Relaxed surfaces of Nb5C4N (I4/m)

Miller indices refer to the conventional cell with roughly a = 7.1 Å, c = 4.5 Å. A slab's termination, or an adsorbate's site, needn't be the most stable one. Unless it was free, the lattice is the bulk crystal's, which may come from another functional.

A (001) slab (16 C, 4 N and 20 Nb atoms), relaxed in r2SCAN:
40
Lattice="7.0779 0 0 0 7.0779 0 0 0 21.4705" pbc="T T F"
C 4.953 0.719 7.33
C 0.719 2.125 7.33
C 6.359 4.953 7.33
C 2.125 6.359 7.33
Nb 2.783 1.379 7.524
Nb 5.699 2.783 7.524
N 3.539 3.539 7.49
Nb 1.379 4.295 7.524
Nb 4.295 5.699 7.524
Nb 0 0 7.571
N 0 0 9.569
C 2.808 1.423 9.566
C 5.655 2.808 9.566
C 1.423 4.27 9.566
C 4.27 5.655 9.566
Nb 4.897 0.719 9.685
Nb 0.719 2.181 9.685
Nb 3.539 3.539 9.664
Nb 6.359 4.897 9.685
Nb 2.181 6.359 9.685
Nb 0 0 11.807
Nb 2.82 1.358 11.786
Nb 5.72 2.82 11.786
Nb 1.358 4.258 11.786
Nb 4.258 5.72 11.786
C 4.962 0.731 11.904
C 0.731 2.116 11.904
N 3.539 3.539 11.902
C 6.347 4.962 11.904
C 2.116 6.347 11.904
Nb 4.918 0.756 13.946
Nb 0.756 2.16 13.946
Nb 3.539 3.539 13.899
Nb 6.322 4.918 13.946
Nb 2.16 6.322 13.946
N 0 0 13.981
C 2.82 1.414 14.14
C 5.664 2.82 14.14
C 1.414 4.258 14.14
C 4.258 5.664 14.14

A (001) slab with CO added as an adsorbate (17 C, 4 N, 20 Nb and 1 O atoms), relaxed in r2SCAN with the first 20 atoms held:
42
Lattice="7.0779 0 0 0 7.0779 0 0 0 21.4705" pbc="T T F"
C 4.953 0.719 6.08
C 0.719 2.125 6.08
C 6.359 4.953 6.08
C 2.125 6.359 6.08
N 3.539 3.539 6.24
Nb 0 0 6.321
Nb 2.783 1.379 6.274
Nb 5.699 2.783 6.274
Nb 1.379 4.295 6.274
Nb 4.295 5.699 6.274
N 0 0 8.319
C 2.808 1.423 8.316
C 5.655 2.808 8.316
C 1.423 4.27 8.316
C 4.27 5.655 8.316
Nb 4.897 0.719 8.435
Nb 0.719 2.181 8.435
Nb 3.539 3.539 8.414
Nb 6.359 4.897 8.435
Nb 2.181 6.359 8.435
Nb 1.385 4.258 10.421
Nb 5.736 2.844 10.548
Nb 4.241 5.68 10.548
Nb 0.027 7.052 10.548
Nb 2.797 1.4 10.552
C 4.961 0.723 10.651
C 0.722 2.129 10.673
N 3.538 3.525 10.669
C 6.373 4.964 10.67
C 2.132 6.347 10.67
Nb 4.934 0.728 12.686
Nb 0.662 2.042 12.724
Nb 3.608 3.484 12.686
Nb 6.272 4.993 12.721
Nb 2.219 6.43 12.723
N 0.016 0.003 12.809
C 2.818 1.413 12.896
C 5.658 2.845 12.898
C 4.25 5.652 12.906
C 1.405 4.259 13.559
C 1.385 4.268 14.874
O 1.369 4.277 16.045

A (001) slab with CO added as an adsorbate (17 C, 4 N, 20 Nb and 1 O atoms), relaxed in r2SCAN with the first 20 atoms held:
42
Lattice="7.0779 0 0 0 7.0779 0 0 0 21.4705" pbc="T T F"
C 4.953 0.719 6.08
C 0.719 2.125 6.08
C 6.359 4.953 6.08
C 2.125 6.359 6.08
N 3.539 3.539 6.24
Nb 0 0 6.321
Nb 2.783 1.379 6.274
Nb 5.699 2.783 6.274
Nb 1.379 4.295 6.274
Nb 4.295 5.699 6.274
N 0 0 8.319
C 2.808 1.423 8.316
C 5.655 2.808 8.316
C 1.423 4.27 8.316
C 4.27 5.655 8.316
Nb 4.897 0.719 8.435
Nb 0.719 2.181 8.435
Nb 3.539 3.539 8.414
Nb 6.359 4.897 8.435
Nb 2.181 6.359 8.435
Nb 2.827 1.37 10.536
Nb 5.712 2.862 10.575
Nb 1.327 4.272 10.568
C 6.359 4.969 10.594
Nb 4.306 5.684 10.564
Nb 7.07 7.055 10.569
C 4.963 0.728 10.657
C 0.727 2.115 10.658
N 3.53 3.534 10.664
C 2.136 6.352 10.657
N 0.004 0.029 12.72
Nb 4.927 0.767 12.697
Nb 0.759 2.132 12.697
Nb 3.523 3.526 12.666
Nb 2.182 6.336 12.696
Nb 6.329 4.901 12.806
C 2.824 1.413 12.899
C 5.665 2.807 12.913
C 1.434 4.258 12.872
C 4.238 5.668 12.882
C 6.306 4.864 15.001
O 6.269 4.801 16.139

A (310) slab (16 C, 4 N and 20 Nb atoms), relaxed in r2SCAN:
40
Lattice="4.4603 0 0 2.2302 11.1912 0 0 0 21.6202" pbc="T T F"
C 4.46 0.016 7.394
C 4.46 4.442 7.377
C 2.23 6.708 7.401
C 4.46 8.966 7.406
N 2.23 2.235 7.504
Nb 4.46 2.239 7.6
Nb 2.23 4.546 7.574
Nb 4.46 6.749 7.579
Nb 2.23 8.934 7.615
Nb 4.46 11.119 7.597
C 4.46 2.251 9.646
Nb 4.46 4.499 9.645
C 4.46 11.174 9.645
C 2.23 4.476 9.662
Nb 2.23 6.675 9.738
C 4.46 6.723 9.658
Nb 4.461 8.947 9.718
N 2.23 8.951 9.689
Nb 4.46 0.026 9.754
Nb 2.23 2.239 9.756
Nb 4.461 2.212 11.867
Nb 2.229 4.482 11.902
N 4.46 4.478 11.931
Nb 4.46 6.754 11.882
Nb 4.46 11.19 11.864
C 2.231 2.255 11.975
C 2.23 6.707 11.962
Nb 2.231 8.931 11.975
C 4.461 8.954 11.958
C 2.23 11.179 11.974
Nb 0 0 14.02
Nb 2.23 2.31 14.024
Nb 4.461 4.495 14.005
Nb 2.23 6.68 14.041
Nb 4.461 8.884 14.046
N 2.231 0.003 14.117
C 4.46 2.222 14.226
C 2.23 4.464 14.215
C 4.461 6.721 14.22
C 2.231 8.987 14.243

A (310) slab with CO added as an adsorbate (33 C, 8 N, 40 Nb and 1 O atoms), relaxed in r2SCAN with the first 40 atoms held:
82
Lattice="8.9206 0 0 2.2302 11.1912 0 0 0 21.6202" pbc="T T F"
C 4.46 0.016 6.144
C 8.921 0.016 6.144
C 4.46 4.442 6.127
C 8.92 4.442 6.127
C 2.23 6.708 6.151
C 6.69 6.708 6.151
C 4.46 8.966 6.156
C 8.921 8.966 6.156
N 2.23 2.235 6.254
Nb 4.46 2.239 6.35
N 6.69 2.235 6.254
Nb 8.92 2.239 6.35
Nb 2.23 4.546 6.324
Nb 6.69 4.546 6.324
Nb 4.46 6.749 6.329
Nb 8.92 6.749 6.329
Nb 4.46 11.119 6.347
Nb 8.92 11.119 6.347
Nb 2.23 8.934 6.365
Nb 6.69 8.934 6.365
C 4.46 2.251 8.396
C 8.921 2.251 8.396
C 2.23 4.476 8.412
Nb 4.46 4.499 8.395
C 6.69 4.476 8.412
Nb 8.92 4.499 8.395
C 4.46 6.723 8.408
C 8.92 6.723 8.408
N 2.23 8.951 8.439
N 6.691 8.951 8.439
C 4.46 11.174 8.395
C 8.92 11.174 8.395
Nb 4.46 0.026 8.504
Nb 8.92 0.026 8.504
Nb 2.23 2.239 8.506
Nb 6.691 2.239 8.506
Nb 2.23 6.675 8.488
Nb 6.69 6.675 8.488
Nb 4.461 8.947 8.468
Nb 8.922 8.947 8.468
Nb 8.924 2.183 10.605
Nb 4.454 2.25 10.641
N 4.46 4.481 10.608
Nb 8.919 6.773 10.605
Nb 4.449 11.187 10.596
Nb 8.933 11.166 10.617
C 4.455 -0.001 10.724
C 2.22 2.258 10.729
C 6.698 2.253 10.727
Nb 2.344 4.481 10.652
Nb 6.575 4.485 10.656
N 8.921 4.477 10.71
C 2.225 6.707 10.718
Nb 4.465 6.716 10.667
C 6.698 6.702 10.721
C 4.463 8.942 10.714
Nb 6.703 8.932 10.7
C 8.92 8.948 10.713
Nb 2.218 8.953 10.72
C 2.235 11.175 10.725
Nb 8.92 4.487 12.739
Nb 4.427 0.018 12.764
Nb 2.209 2.308 12.773
Nb 6.709 2.293 12.769
Nb 2.202 6.693 12.788
Nb 6.721 6.689 12.791
Nb 4.47 8.865 12.797
Nb 8.914 8.912 12.793
Nb 2.249 11.173 12.772
N 2.235 0.011 12.873
C 2.202 4.465 12.944
Nb 4.462 4.511 12.911
C 6.719 4.458 12.945
N 8.927 11.184 12.871
C 4.462 2.188 12.965
C 8.92 2.225 12.974
C 8.92 6.723 12.963
C 4.461 6.752 12.976
C 2.235 8.991 12.99
C 6.688 8.983 12.98
C 4.46 4.571 15.039
O 4.459 4.621 16.184

A (310) slab with CO added as an adsorbate (33 C, 8 N, 40 Nb and 1 O atoms), relaxed in r2SCAN with the first 40 atoms held:
82
Lattice="8.9206 0 0 2.2302 11.1912 0 0 0 21.6202" pbc="T T F"
C 4.46 0.016 6.144
C 8.921 0.016 6.144
C 4.46 4.442 6.127
C 8.92 4.442 6.127
C 2.23 6.708 6.151
C 6.69 6.708 6.151
C 4.46 8.966 6.156
C 8.921 8.966 6.156
N 2.23 2.235 6.254
Nb 4.46 2.239 6.35
N 6.69 2.235 6.254
Nb 8.92 2.239 6.35
Nb 2.23 4.546 6.324
Nb 6.69 4.546 6.324
Nb 4.46 6.749 6.329
Nb 8.92 6.749 6.329
Nb 4.46 11.119 6.347
Nb 8.92 11.119 6.347
Nb 2.23 8.934 6.365
Nb 6.69 8.934 6.365
C 4.46 2.251 8.396
C 8.921 2.251 8.396
C 2.23 4.476 8.412
Nb 4.46 4.499 8.395
C 6.69 4.476 8.412
Nb 8.92 4.499 8.395
C 4.46 6.723 8.408
C 8.92 6.723 8.408
N 2.23 8.951 8.439
N 6.691 8.951 8.439
C 4.46 11.174 8.395
C 8.92 11.174 8.395
Nb 4.46 0.026 8.504
Nb 8.92 0.026 8.504
Nb 2.23 2.239 8.506
Nb 6.691 2.239 8.506
Nb 2.23 6.675 8.488
Nb 6.69 6.675 8.488
Nb 4.461 8.947 8.468
Nb 8.922 8.947 8.468
Nb 4.459 2.249 10.489
Nb 2.245 0.005 10.608
Nb 6.677 0.004 10.62
Nb 8.922 2.198 10.602
Nb 2.272 4.466 10.643
Nb 4.461 6.745 10.627
Nb 8.921 6.775 10.601
C 2.233 2.248 10.748
C 6.686 2.246 10.744
N 4.459 4.484 10.707
Nb 6.646 4.462 10.661
N 8.923 4.487 10.699
C 2.227 6.7 10.709
C 6.693 6.706 10.709
Nb 2.224 8.934 10.726
Nb 6.696 8.933 10.685
C 4.461 8.955 10.708
C 8.921 8.964 10.703
C 2.233 11.18 10.722
C 4.458 0.022 10.753
Nb 8.91 4.515 12.74
Nb 2.122 2.298 12.798
Nb 6.801 2.277 12.795
Nb 4.472 4.59 12.79
Nb 2.209 6.705 12.785
Nb 6.711 6.722 12.782
Nb 4.433 8.893 12.786
Nb 8.948 8.923 12.786
Nb 2.244 11.144 12.767
Nb 6.67 11.069 12.8
N 2.25 0.008 12.889
N 6.667 0.01 12.893
C 8.921 6.716 12.943
C 8.922 2.241 12.96
C 2.241 4.456 12.962
C 6.68 4.456 12.972
C 4.459 6.699 12.97
C 2.229 8.968 13.019
C 6.691 8.972 12.995
C 4.459 2.168 13.635
C 4.474 2.211 14.946
O 4.487 2.249 16.12
